Relaxed point defects in SnSeS (Pnma)

Each is one defect in a periodic cell, named by the atoms that it adds and removes. Nearby atoms may have rearranged, and its site needn't be the most stable one. Unless it was free, the lattice is the bulk crystal's, which may come from another functional.

One interstitial Ag atom (AgS16Se16Sn16), relaxed in r2SCAN+rVV10 with the lattice free:
49
Lattice="-0.0022 -7.6073 -6.0436 0.0022 -7.6073 6.0436 -12.8423 0 18.1259" pbc="T T T"
S -2.576 -6.677 -1.48
Sn -1.705 -8.593 -0.005
Sn -1.699 -4.767 0.02
Se -0.574 -14.268 1.518
Se -0.574 -10.481 1.518
S -3.836 -8.609 1.519
Se -0.591 -6.685 1.544
Se -0.591 -2.85 1.544
Sn -4.718 -6.709 2.954
Sn -4.678 -10.479 3.084
Se -5.874 -8.538 4.533
S -2.574 -10.465 4.563
S -2.636 -6.669 4.574
S -2.636 -2.866 4.574
Sn -1.703 -8.549 6.039
Sn -1.716 -4.767 6.028
Se -6.949 -10.4 7.361
S -3.79 -12.375 7.593
S -3.834 -8.534 7.563
Se -6.966 -6.638 7.581
S -3.85 -4.767 7.601
Se -6.966 -2.897 7.581
Sn -4.716 -10.433 8.998
Sn -8.123 -8.596 8.994
Sn -4.676 -6.663 9.127
Sn -8.05 -4.767 9.25
S -9.122 -10.531 10.313
Se -5.866 -12.375 10.44
S -9.067 -6.71 10.494
Se -5.872 -8.605 10.577
Se -5.786 -4.767 10.704
Ag -8.103 -12.375 11.953
Sn -11.206 -6.68 11.993
S -10.228 -8.584 13.437
Se -6.947 -6.742 13.404
S -10.304 -4.767 13.447
S -10.203 -12.375 13.452
Sn -8.101 -4.767 14.747
Sn -8.121 -8.546 15.037
S -9.12 -6.611 16.357
Se -12.31 -12.375 16.508
S -9.065 -10.432 16.537
Se -12.312 -8.564 16.514
Se -12.317 -4.767 16.54
Sn -11.204 -10.462 18.037
Sn -11.239 -6.68 18.081
Sn -11.239 -2.855 18.081
S -10.226 -8.558 19.48
Se -12.31 -8.578 22.557
